Relaxed structures from a DFT study of V on Ru's site at the I1 stacking fault on (0001) in Ru (P63/mmc)

They can include metastable forms and reference structures, such as a clean host or a free molecule. Learned potentials proposed many of the starting structures, and made any amorphous part.

A guest at one site (Ru131V), relaxed in r2SCAN:
132
Lattice="8.1128 -4.6839 0 0 9.3679 0 -1.3521 0.7807 23.4827" pbc="T T T"
Ru 6.768 -3.907 2.109
Ru 5.417 -1.566 2.107
Ru 1.359 0.777 2.114
Ru 4.064 0.777 2.108
Ru 6.769 0.776 2.109
Ru 0.007 3.118 2.109
Ru 2.712 3.119 2.108
Ru 5.415 3.118 2.108
Ru 1.359 5.461 2.108
Ru 4.064 5.46 2.109
Ru 0.007 7.802 2.108
Ru 2.711 7.802 2.108
Ru 4.063 -2.346 4.247
Ru 0.007 -0.003 4.248
Ru 2.711 -0.004 4.246
Ru 5.415 -0.004 4.247
Ru 1.358 2.337 4.248
Ru 6.767 2.337 4.247
Ru 0.006 4.681 4.247
Ru 2.711 4.681 4.247
Ru 5.414 4.68 4.247
Ru 6.767 -2.346 4.251
Ru 4.062 2.338 4.251
Ru 1.359 7.023 4.251
Ru 6.768 -3.905 6.377
Ru 2.709 -1.565 6.378
Ru 5.416 -1.565 6.382
Ru 1.359 0.777 6.391
Ru 4.062 0.778 6.378
Ru 6.767 0.777 6.381
Ru 0.005 3.117 6.377
Ru 2.712 3.117 6.378
Ru 5.415 3.118 6.382
Ru 1.359 5.461 6.382
Ru 4.063 5.461 6.381
Ru 0.009 7.803 6.378
Ru 4.061 -2.343 8.484
Ru 6.769 -2.347 8.492
Ru 0.011 0.002 8.501
Ru 2.701 0.002 8.5
Ru 5.412 -0.004 8.484
Ru 1.356 2.331 8.501
Ru 4.058 2.338 8.491
Ru 6.765 2.341 8.484
Ru 0.006 4.68 8.484
Ru 2.707 4.68 8.484
Ru 5.415 4.68 8.484
Ru 1.356 7.027 8.491
Ru 5.409 -1.561 10.656
V 1.352 0.781 10.656
Ru 4.062 0.782 10.657
Ru 6.76 0.78 10.656
Ru -0.002 3.128 10.656
Ru 2.708 3.129 10.656
Ru 5.409 3.123 10.656
Ru 1.352 5.465 10.656
Ru 4.057 5.465 10.656
Ru 6.755 5.464 10.656
Ru -0.004 7.8 10.656
Ru 2.706 7.801 10.657
Ru 5.405 -3.119 12.829
Ru 1.348 -0.77 12.812
Ru 4.048 -0.776 12.821
Ru 6.756 -0.78 12.829
Ru 0.003 1.56 12.813
Ru 2.693 1.559 12.812
Ru 5.402 1.565 12.829
Ru 1.348 3.902 12.821
Ru 4.052 3.904 12.829
Ru 6.76 3.908 12.821
Ru -0.003 6.249 12.829
Ru 2.698 6.249 12.829
Ru 6.755 -3.901 14.934
Ru 2.699 -1.556 14.936
Ru 5.401 -1.557 14.931
Ru 1.345 0.784 14.922
Ru 4.049 0.782 14.936
Ru 6.754 0.784 14.932
Ru -0.005 3.126 14.934
Ru 2.695 3.126 14.935
Ru 5.402 3.127 14.931
Ru 1.346 5.468 14.931
Ru 4.05 5.469 14.932
Ru -0.007 7.813 14.935
Ru 5.402 -3.119 17.066
Ru 1.346 -0.776 17.065
Ru 4.05 -0.777 17.062
Ru 6.754 -0.777 17.066
Ru -0.007 1.565 17.067
Ru 2.697 1.564 17.065
Ru 5.403 1.565 17.066
Ru 1.346 3.907 17.062
Ru 4.05 3.908 17.065
Ru 6.755 3.907 17.062
Ru -0.007 6.248 17.065
Ru 2.698 6.248 17.066
Ru 2.697 -1.557 19.204
Ru 5.4 -1.557 19.206
Ru 1.345 0.785 19.199
Ru 4.049 0.784 19.204
Ru 6.753 0.785 19.204
Ru -0.007 3.128 19.205
Ru 2.697 3.128 19.205
Ru 5.402 3.127 19.205
Ru 1.345 5.468 19.205
Ru 4.048 5.469 19.204
Ru 6.753 5.468 19.205
Ru -0.008 7.811 19.205
Ru 5.407 -3.121 21.333
Ru 1.35 -0.778 21.334
Ru 4.054 -0.779 21.334
Ru 6.759 -0.78 21.333
Ru -0.002 1.562 21.332
Ru 2.701 1.562 21.334
Ru 5.406 1.562 21.335
Ru 1.351 3.904 21.333
Ru 4.054 3.904 21.333
Ru 6.759 3.904 21.333
Ru -0.002 6.247 21.333
Ru 2.702 6.247 21.335
Ru 2.706 -1.562 23.463
Ru 5.411 -1.563 23.462
Ru -1.349 0.78 23.462
Ru 1.354 0.78 23.463
Ru 4.058 0.779 23.463
Ru 0.002 3.12 23.462
Ru 2.706 3.122 23.462
Ru 5.411 3.122 23.462
Ru -1.35 5.463 23.461
Ru 1.354 5.463 23.462
Ru 4.059 5.464 23.461
Ru 0.002 7.806 23.462

A guest at one site (Ru131V), relaxed in r2SCAN:
132
Lattice="8.1128 -4.6839 0 0 9.3679 0 -1.3521 0.7807 23.4827" pbc="T T T"
Ru 6.769 -3.908 2.111
Ru 2.712 -1.566 2.106
Ru 5.415 -1.566 2.106
Ru 1.359 0.776 2.11
Ru 4.062 0.777 2.111
Ru 6.767 0.777 2.106
Ru 0.007 3.119 2.111
Ru 2.712 3.119 2.11
Ru 5.417 3.118 2.106
Ru 1.36 5.459 2.111
Ru 4.064 5.461 2.105
Ru 0.006 7.802 2.105
Ru 6.765 -2.35 4.241
Ru 4.062 -2.346 4.247
Ru 2.716 -0.003 4.242
Ru 4.065 2.333 4.242
Ru 6.767 2.339 4.247
Ru 0.009 4.685 4.241
Ru 2.708 4.684 4.242
Ru 5.415 4.68 4.25
Ru 1.358 7.022 4.25
Ru 0.002 9.365 4.242
Ru 5.414 -0.003 4.25
Ru 1.359 2.338 4.262
Ru 6.771 -3.904 6.384
Ru 2.71 -1.564 6.382
Ru 5.416 -1.565 6.381
Ru 1.358 0.786 6.389
Ru 4.059 0.779 6.383
Ru 6.768 0.776 6.381
Ru 0.015 3.114 6.388
Ru 2.703 3.114 6.389
Ru 5.414 3.119 6.382
Ru 1.358 5.456 6.384
Ru 4.062 5.46 6.381
Ru 0.007 7.804 6.381
Ru 6.773 -2.352 8.488
Ru 4.061 -2.344 8.488
Ru 0.001 0.008 8.488
Ru 2.712 0.008 8.488
Ru 5.413 -0.002 8.485
V 1.355 2.34 8.483
Ru 4.053 2.331 8.488
Ru 6.765 2.339 8.488
Ru 0.015 4.678 8.488
Ru 2.698 4.679 8.488
Ru 5.413 4.681 8.485
Ru 1.357 7.023 8.485
Ru 6.768 -3.9 10.655
Ru 5.414 -1.555 10.654
Ru 1.35 0.772 10.657
Ru 4.05 0.784 10.657
Ru 6.758 0.773 10.654
Ru -0.002 3.124 10.656
Ru 2.71 3.129 10.657
Ru 5.402 3.128 10.654
Ru 1.353 5.457 10.655
Ru 4.058 5.457 10.653
Ru 0.007 7.809 10.653
Ru 2.697 7.809 10.654
Ru 5.405 -3.121 12.827
Ru 1.348 -0.776 12.824
Ru 4.052 -0.777 12.826
Ru 6.759 -0.78 12.825
Ru -0.004 1.564 12.827
Ru 2.699 1.564 12.828
Ru 5.403 1.563 12.826
Ru 1.348 3.905 12.827
Ru 4.05 3.904 12.824
Ru 6.756 3.907 12.827
Ru -0.003 6.248 12.827
Ru 2.699 6.247 12.827
Ru 6.756 -3.898 14.931
Ru 5.402 -1.557 14.929
Ru 1.346 0.785 14.936
Ru 4.048 0.785 14.931
Ru 6.754 0.784 14.929
Ru -0.007 3.127 14.936
Ru 2.697 3.126 14.936
Ru 5.403 3.127 14.93
Ru 1.346 5.466 14.931
Ru 4.051 5.469 14.93
Ru -0.006 7.809 14.93
Ru 2.697 7.809 14.93
Ru 5.402 -3.119 17.066
Ru 1.346 -0.777 17.065
Ru 4.05 -0.777 17.065
Ru 6.754 -0.777 17.067
Ru -0.008 1.565 17.066
Ru 2.699 1.564 17.066
Ru 5.403 1.565 17.065
Ru 1.345 3.908 17.066
Ru 4.05 3.907 17.065
Ru 6.754 3.907 17.065
Ru -0.006 6.249 17.066
Ru 2.698 6.249 17.065
Ru 6.753 -3.9 19.205
Ru 2.697 -1.557 19.205
Ru 5.401 -1.557 19.204
Ru 1.345 0.785 19.204
Ru 4.048 0.785 19.205
Ru 6.753 0.785 19.204
Ru -0.007 3.127 19.205
Ru 2.697 3.127 19.204
Ru 5.401 3.127 19.205
Ru 1.345 5.469 19.205
Ru 4.05 5.469 19.204
Ru -0.007 7.81 19.204
Ru 5.407 -3.121 21.334
Ru 1.35 -0.779 21.333
Ru 4.054 -0.779 21.334
Ru 6.761 -0.781 21.333
Ru -0.002 1.563 21.333
Ru 2.702 1.563 21.334
Ru 5.406 1.562 21.334
Ru 1.349 3.904 21.333
Ru 4.054 3.904 21.333
Ru 6.759 3.905 21.334
Ru -0.002 6.246 21.334
Ru 2.702 6.246 21.334
Ru 2.706 -1.563 23.462
Ru 5.411 -1.563 23.462
Ru -1.351 0.781 23.462
Ru 1.355 0.78 23.462
Ru 4.057 0.78 23.461
Ru 0.002 3.121 23.47
Ru 2.706 3.12 23.462
Ru 5.411 3.122 23.462
Ru -1.349 5.464 23.462
Ru 1.353 5.463 23.462
Ru 4.059 5.464 23.461
Ru 0.002 7.805 23.461

A guest at one site (Ru131V), relaxed in r2SCAN:
132
Lattice="8.1128 -4.6839 0 0 9.3679 0 -1.3521 0.7807 23.4827" pbc="T T T"
Ru 6.766 -3.905 2.104
Ru 5.415 -1.565 2.109
Ru 1.36 0.776 2.126
Ru 4.065 0.78 2.104
Ru 6.768 0.776 2.107
Ru 0.004 3.119 2.104
Ru 2.715 3.119 2.104
Ru 5.416 3.119 2.108
Ru 1.359 5.46 2.108
Ru 4.064 5.46 2.107
Ru 0.009 7.799 2.104
Ru 2.71 7.799 2.104
Ru 4.063 -2.344 4.249
Ru 6.768 -2.346 4.248
Ru 5.413 -0.004 4.249
Ru 4.06 2.337 4.249
Ru 6.767 2.34 4.249
Ru 0.008 4.68 4.249
Ru 2.709 4.68 4.249
Ru 5.416 4.679 4.249
Ru 1.358 7.025 4.249
Ru 0.015 0 4.251
Ru 2.703 0.001 4.251
Ru 1.359 2.329 4.251
Ru 6.774 -3.898 6.378
Ru 5.415 -1.565 6.378
V 1.358 0.777 6.411
Ru 4.056 0.785 6.379
Ru 6.767 0.777 6.381
Ru 0.002 3.109 6.378
Ru 2.715 3.108 6.378
Ru 5.415 3.119 6.378
Ru 1.358 5.461 6.378
Ru 4.063 5.461 6.381
Ru 0.018 7.805 6.378
Ru 2.7 7.805 6.379
Ru 4.061 -2.342 8.484
Ru 6.767 -2.346 8.485
Ru 0.011 0.001 8.477
Ru 2.701 0.002 8.477
Ru 5.411 -0.004 8.484
Ru 1.357 2.332 8.477
Ru 4.058 2.339 8.484
Ru 6.765 2.342 8.484
Ru 0.006 4.68 8.484
Ru 2.707 4.68 8.484
Ru 5.415 4.68 8.484
Ru 1.356 7.026 8.484
Ru 1.35 0.782 10.628
Ru 6.758 -3.902 10.665
Ru 5.407 -1.56 10.653
Ru 4.062 0.782 10.665
Ru 6.76 0.782 10.658
Ru -0.002 3.125 10.665
Ru 2.708 3.128 10.664
Ru 5.41 3.123 10.652
Ru 1.353 5.463 10.652
Ru 4.054 5.465 10.658
Ru -0.003 7.801 10.664
Ru 2.706 7.801 10.665
Ru 5.406 -3.121 12.824
Ru 1.348 -0.774 12.827
Ru 4.052 -0.778 12.826
Ru 6.758 -0.779 12.824
Ru -0.001 1.562 12.828
Ru 2.696 1.561 12.827
Ru 5.402 1.563 12.824
Ru 1.348 3.905 12.826
Ru 4.051 3.905 12.824
Ru 6.757 3.906 12.826
Ru -0.004 6.249 12.824
Ru 2.699 6.25 12.824
Ru 6.755 -3.899 14.935
Ru 2.697 -1.558 14.934
Ru 5.402 -1.558 14.93
Ru 1.345 0.785 14.932
Ru 4.05 0.785 14.934
Ru 6.754 0.784 14.931
Ru -0.007 3.126 14.935
Ru 2.698 3.126 14.934
Ru 5.403 3.127 14.93
Ru 1.346 5.468 14.93
Ru 4.05 5.469 14.931
Ru -0.006 7.81 14.934
Ru 5.402 -3.119 17.066
Ru 1.346 -0.777 17.066
Ru 4.051 -0.777 17.065
Ru 6.754 -0.777 17.066
Ru -0.006 1.565 17.067
Ru 2.698 1.565 17.066
Ru 5.403 1.565 17.066
Ru 1.346 3.907 17.064
Ru 4.05 3.907 17.066
Ru 6.754 3.906 17.064
Ru -0.007 6.249 17.066
Ru 2.698 6.249 17.066
Ru 6.755 -3.899 19.205
Ru 2.697 -1.557 19.206
Ru 5.401 -1.557 19.204
Ru 1.345 0.785 19.203
Ru 4.049 0.785 19.206
Ru 6.754 0.785 19.205
Ru -0.007 3.125 19.205
Ru 2.697 3.127 19.206
Ru 5.401 3.127 19.203
Ru 1.345 5.469 19.203
Ru 4.049 5.469 19.205
Ru -0.007 7.811 19.206
Ru 5.407 -3.121 21.333
Ru 1.349 -0.779 21.334
Ru 4.055 -0.78 21.334
Ru 6.759 -0.78 21.333
Ru -0.001 1.562 21.34
Ru 2.701 1.564 21.334
Ru 5.407 1.562 21.334
Ru 1.351 3.903 21.333
Ru 4.054 3.904 21.334
Ru 6.76 3.905 21.333
Ru -0.002 6.247 21.334
Ru 2.703 6.247 21.334
Ru 2.706 -1.563 23.461
Ru 5.411 -1.563 23.465
Ru -1.35 0.78 23.465
Ru 1.353 0.78 23.464
Ru 4.059 0.78 23.461
Ru 0.002 3.121 23.465
Ru 2.706 3.12 23.465
Ru 5.411 3.121 23.46
Ru -1.351 5.464 23.46
Ru 1.355 5.464 23.46
Ru 4.057 5.464 23.46
Ru 0.003 7.806 23.465

A guest at one site (Ru131V), relaxed in r2SCAN:
132
Lattice="8.1128 -4.6839 0 0 9.3679 0 -1.3521 0.7807 23.4827" pbc="T T T"
Ru 6.773 -3.899 2.108
Ru 5.416 -1.566 2.108
V 1.361 0.776 2.107
Ru 4.059 0.784 2.108
Ru 6.768 0.776 2.108
Ru 0.003 3.11 2.108
Ru 2.716 3.109 2.108
Ru 5.416 3.119 2.107
Ru 1.359 5.46 2.107
Ru 4.064 5.46 2.108
Ru 0.017 7.803 2.108
Ru 2.702 7.803 2.108
Ru 4.063 -2.344 4.247
Ru 6.769 -2.347 4.244
Ru 0.015 0 4.24
Ru 2.704 0 4.24
Ru 5.414 -0.004 4.247
Ru 1.359 2.329 4.24
Ru 4.061 2.337 4.244
Ru 6.767 2.34 4.247
Ru 0.008 4.679 4.246
Ru 2.709 4.68 4.247
Ru 5.417 4.679 4.246
Ru 1.359 7.025 4.244
Ru 6.767 -3.903 6.383
Ru 5.415 -1.565 6.378
Ru 1.359 0.777 6.366
Ru 4.064 0.781 6.384
Ru 6.768 0.777 6.381
Ru 0.003 3.117 6.383
Ru 2.714 3.117 6.383
Ru 5.415 3.119 6.378
Ru 1.358 5.46 6.378
Ru 4.064 5.46 6.381
Ru 0.01 7.801 6.383
Ru 2.708 7.799 6.384
Ru 4.061 -2.345 8.487
Ru 6.767 -2.345 8.484
Ru 0.004 -0.002 8.485
Ru 2.708 -0.002 8.485
Ru 5.414 -0.003 8.487
Ru 1.356 2.339 8.485
Ru 4.06 2.339 8.483
Ru 6.766 2.339 8.487
Ru 0.004 4.681 8.487
Ru 2.709 4.681 8.487
Ru 5.413 4.682 8.487
Ru 1.357 7.024 8.483
Ru 1.354 0.78 10.647
Ru 6.76 -3.903 10.658
Ru 5.408 -1.561 10.658
Ru 4.057 0.782 10.658
Ru 6.761 0.781 10.655
Ru 0 3.123 10.658
Ru 2.705 3.123 10.658
Ru 5.409 3.123 10.656
Ru 1.352 5.464 10.656
Ru 4.057 5.464 10.655
Ru 0 7.806 10.658
Ru 2.704 7.806 10.658
Ru 5.404 -3.12 12.827
Ru 1.347 -0.777 12.826
Ru 4.052 -0.778 12.826
Ru 6.757 -0.778 12.827
Ru -0.004 1.563 12.827
Ru 2.699 1.564 12.826
Ru 5.404 1.564 12.828
Ru 1.348 3.907 12.827
Ru 4.051 3.905 12.827
Ru 6.756 3.905 12.827
Ru -0.004 6.249 12.827
Ru 2.7 6.248 12.828
Ru 6.755 -3.898 14.933
Ru 2.697 -1.557 14.933
Ru 5.402 -1.558 14.933
Ru 1.345 0.785 14.933
Ru 4.049 0.785 14.933
Ru 6.754 0.784 14.933
Ru -0.007 3.125 14.933
Ru 2.697 3.126 14.933
Ru 5.402 3.127 14.933
Ru 1.345 5.468 14.933
Ru 4.05 5.469 14.933
Ru -0.006 7.811 14.933
Ru 5.402 -3.118 17.066
Ru 4.05 -0.777 17.065
Ru 6.753 -0.778 17.066
Ru -0.006 1.565 17.073
Ru 2.697 1.566 17.066
Ru 5.402 1.565 17.067
Ru 1.346 3.906 17.065
Ru 4.049 3.907 17.065
Ru 6.755 3.907 17.065
Ru -0.007 6.25 17.065
Ru 2.698 6.249 17.067
Ru 1.344 8.591 17.066
Ru 6.754 -3.898 19.206
Ru 5.401 -1.557 19.208
Ru 1.345 0.785 19.206
Ru 4.05 0.786 19.204
Ru 6.752 0.786 19.204
Ru -0.008 3.126 19.206
Ru 2.697 3.126 19.208
Ru 5.401 3.126 19.203
Ru 1.346 5.469 19.203
Ru 4.048 5.469 19.204
Ru -0.007 7.812 19.208
Ru 2.697 7.81 19.204
Ru 5.406 -3.118 21.33
Ru 4.054 -0.779 21.336
Ru 6.755 -0.78 21.33
Ru -0.003 1.563 21.348
Ru 2.703 1.567 21.33
Ru 5.406 1.563 21.333
Ru 1.354 3.903 21.33
Ru 4.055 3.905 21.335
Ru 6.762 3.901 21.33
Ru -0.002 6.246 21.335
Ru 2.702 6.247 21.333
Ru 1.347 8.585 21.33
Ru 2.706 -1.561 23.462
Ru 5.412 -1.563 23.465
Ru -1.343 0.784 23.47
Ru 1.346 0.784 23.47
Ru 4.057 0.778 23.462
Ru 0.002 3.113 23.47
Ru 2.704 3.12 23.465
Ru 5.41 3.124 23.462
Ru -1.349 5.463 23.462
Ru 1.352 5.463 23.462
Ru 4.059 5.462 23.462
Ru 0.002 7.808 23.465

A guest at one site (Ru131V), relaxed in r2SCAN:
132
Lattice="8.1128 -4.6839 0 0 9.3679 0 -1.3521 0.7807 23.4827" pbc="T T T"
Ru 6.776 -3.912 2.1
Ru 2.711 -1.565 2.106
Ru 5.416 -1.568 2.107
Ru 1.353 0.773 2.101
Ru 4.062 0.778 2.107
Ru 6.77 0.777 2.107
Ru 0.008 3.117 2.105
Ru 2.712 3.116 2.107
Ru 5.417 3.119 2.105
Ru 1.358 5.461 2.107
Ru 4.065 5.462 2.107
Ru 0.007 7.81 2.101
Ru 4.063 -2.346 4.246
Ru 0.007 -0.004 4.23
Ru 5.415 -0.003 4.248
Ru 4.063 2.338 4.246
Ru 0.007 4.681 4.246
Ru 2.71 4.68 4.248
Ru 6.77 -2.343 4.251
Ru 2.712 -0.007 4.251
Ru 1.356 2.341 4.251
Ru 6.763 2.339 4.251
Ru 5.414 4.676 4.251
Ru 1.362 7.022 4.251
Ru 6.768 -3.908 6.378
Ru 2.711 -1.565 6.378
Ru 5.415 -1.564 6.38
Ru 1.358 0.776 6.378
Ru 4.064 0.777 6.38
Ru 6.767 0.776 6.381
Ru 0.006 3.117 6.378
Ru 2.711 3.12 6.381
Ru 5.417 3.12 6.378
Ru 1.359 5.46 6.38
Ru 4.062 5.461 6.38
Ru 0.007 7.804 6.378
Ru 4.061 -2.344 8.486
Ru 6.766 -2.344 8.486
Ru 0.004 -0.002 8.481
Ru 2.709 -0.003 8.486
Ru 5.413 -0.003 8.486
Ru 1.356 2.34 8.486
Ru 4.062 2.339 8.486
Ru 6.764 2.34 8.486
Ru 0.005 4.681 8.486
Ru 2.709 4.681 8.486
Ru 5.413 4.681 8.486
Ru 1.357 7.023 8.486
Ru 6.763 -3.904 10.657
Ru 2.703 -1.561 10.657
Ru 5.408 -1.56 10.656
Ru 1.352 0.781 10.657
Ru 4.057 0.781 10.657
Ru 6.76 0.78 10.656
Ru 0 3.123 10.656
Ru 2.704 3.123 10.656
Ru 5.408 3.122 10.656
Ru 1.352 5.464 10.657
Ru 4.055 5.465 10.656
Ru 0 7.806 10.657
Ru 5.406 -3.121 12.826
Ru 1.347 -0.778 12.826
Ru 4.052 -0.778 12.827
Ru 6.756 -0.778 12.827
Ru -0.005 1.564 12.825
Ru 2.699 1.563 12.826
Ru 5.404 1.564 12.827
Ru 1.347 3.905 12.827
Ru 4.052 3.906 12.827
Ru 6.756 3.906 12.825
Ru -0.004 6.249 12.826
Ru 2.7 6.248 12.827
Ru 6.754 -3.9 14.939
Ru 2.697 -1.557 14.933
Ru 5.402 -1.558 14.933
Ru 1.345 0.784 14.933
Ru 4.05 0.785 14.933
Ru 6.754 0.784 14.933
Ru -0.008 3.126 14.934
Ru 2.698 3.127 14.933
Ru 5.402 3.128 14.934
Ru 1.346 5.468 14.933
Ru 4.05 5.468 14.933
Ru -0.006 7.811 14.933
Ru 5.402 -3.119 17.068
Ru 1.345 -0.776 17.068
Ru 4.05 -0.776 17.064
Ru 6.754 -0.778 17.068
Ru -0.006 1.564 17.068
Ru 2.698 1.565 17.065
Ru 5.401 1.564 17.064
Ru 1.346 3.908 17.064
Ru 4.051 3.908 17.068
Ru 6.755 3.907 17.068
Ru -0.006 6.249 17.065
Ru 2.697 6.248 17.064
Ru 6.753 -3.899 19.221
Ru 2.697 -1.557 19.207
Ru 5.403 -1.553 19.201
Ru 1.347 0.781 19.201
Ru 4.049 0.785 19.203
Ru 6.753 0.785 19.207
Ru -0.009 3.13 19.201
Ru 2.697 3.127 19.207
Ru 5.398 3.127 19.201
Ru 1.344 5.469 19.203
Ru 4.047 5.465 19.201
Ru -0.003 7.811 19.201
Ru 5.414 -3.126 21.34
Ru 1.348 -0.778 21.337
Ru 4.054 -0.781 21.335
Ru 6.759 -0.782 21.337
Ru -0.01 1.558 21.34
Ru 2.7 1.564 21.335
Ru 5.408 1.563 21.335
Ru 1.35 3.903 21.335
Ru 4.056 3.906 21.337
Ru 6.758 3.914 21.34
Ru -0.004 6.247 21.335
Ru 2.704 6.248 21.335
Ru 2.707 -1.563 23.461
Ru 5.421 -1.563 23.462
V -1.351 0.78 23.468
Ru 1.348 0.771 23.462
Ru 4.058 0.78 23.462
Ru -0.009 3.12 23.462
Ru 2.706 3.121 23.461
Ru 5.407 3.132 23.462
Ru -1.35 5.464 23.461
Ru 1.354 5.463 23.462
Ru 4.064 5.455 23.462
Ru 0.006 7.815 23.462
